Relaxed crystal structures

Sr2La2Cr3SbO12 (C2/m), relaxed in r2SCAN:
{"group": "C2/m", "cell": {"a": 9.569, "b": 5.52, "c": 9.589, "beta": 108.86}, "sites": [["Sr", "4i", 0.1226, 0, 0.3614], ["La", "4i", 0.3769, 0, 0.1157], ["Cr", "2a", 0, 0, 0], ["Cr", "4i", 0.2518, 0, 0.7523], ["Sb", "2d", 0, 0.5, 0.5], ["O", "4i", 0.1553, 0, 0.9047], ["O", "4i", 0.3432, 0, 0.5915], ["O", "8j", 0.1091, 0.2574, 0.1344], ["O", "8j", 0.1069, 0.256, 0.6465]]}

SrLaEuNbO6 (P-1), relaxed in r2SCAN:
{"group": "P-1", "cell": {"a": 5.856, "b": 6.066, "c": 8.399, "alpha": 90.18, "beta": 90.44, "gamma": 90.01}, "sites": [["Sr", "2i", 0.0133, 0.5501, 0.7532], ["La", "1a", 0, 0, 0], ["La", "1h", 0.5, 0.5, 0.5], ["Eu", "2i", 0.4816, 0.0524, 0.7489], ["Nb", "1b", 0, 0, 0.5], ["Nb", "1e", 0.5, 0.5, 0], ["O", "2i", 0.1138, 0.0417, 0.2758], ["O", "2i", 0.1775, 0.2711, 0.5652], ["O", "2i", 0.2224, 0.3193, 0.951], ["O", "2i", 0.2739, 0.8173, 0.5554], ["O", "2i", 0.3269, 0.7755, 0.9355], ["O", "2i", 0.3968, 0.5483, 0.2251]]}

Sr2LaNbO6 (P21/c), relaxed in r2SCAN:
{"group": "P2_1/n", "cell": {"a": 5.887, "b": 6.072, "c": 8.425, "beta": 90.35}, "sites": [["Sr", "4e", 0.0133, 0.5475, 0.7525], ["La", "2a", 0, 0, 0], ["Nb", "2d", 0, 0, 0.5], ["O", "4e", 0.101, 0.042, 0.2749], ["O", "4e", 0.1775, 0.2718, 0.5606], ["O", "4e", 0.2259, 0.3175, 0.9516]]}

SrLaMgNbO6 (Pc), relaxed in r2SCAN:
{"group": "Pc", "cell": {"a": 5.626, "b": 5.668, "c": 9.748, "beta": 125.24}, "sites": [["Sr", "2a", 0, 0.2237, 0], ["La", "2a", 0.4855, 0.2864, 0.4981], ["Mg", "2a", 0.2445, 0.2479, 0.75], ["Nb", "2a", 0.7446, 0.2469, 0.2496], ["O", "2a", 0.0692, 0.0434, 0.2919], ["O", "2a", 0.4399, 0.4647, 0.2169], ["O", "2a", 0.5015, 0.0354, 0.7091], ["O", "2a", 0.5649, 0.2692, 0.0066], ["O", "2a", 0.907, 0.2351, 0.4947], ["O", "2a", 1.0001, 0.4798, 0.7883]]}

SrLaMgSbO6 (Pc), relaxed in r2SCAN:
{"group": "Pc", "cell": {"a": 5.634, "b": 5.649, "c": 9.755, "beta": 125.3}, "sites": [["Sr", "2a", 0, 0.2273, 0], ["La", "2a", 0.4865, 0.2822, 0.4991], ["Mg", "2a", 0.2455, 0.2475, 0.7505], ["Sb", "2a", 0.7457, 0.248, 0.2501], ["O", "2a", 0.0631, 0.0396, 0.2898], ["O", "2a", 0.4429, 0.4692, 0.2161], ["O", "2a", 0.4994, 0.0304, 0.7108], ["O", "2a", 0.5644, 0.2678, 0.0062], ["O", "2a", 0.9111, 0.2383, 0.4939], ["O", "2a", 1.0022, 0.4816, 0.7874]]}
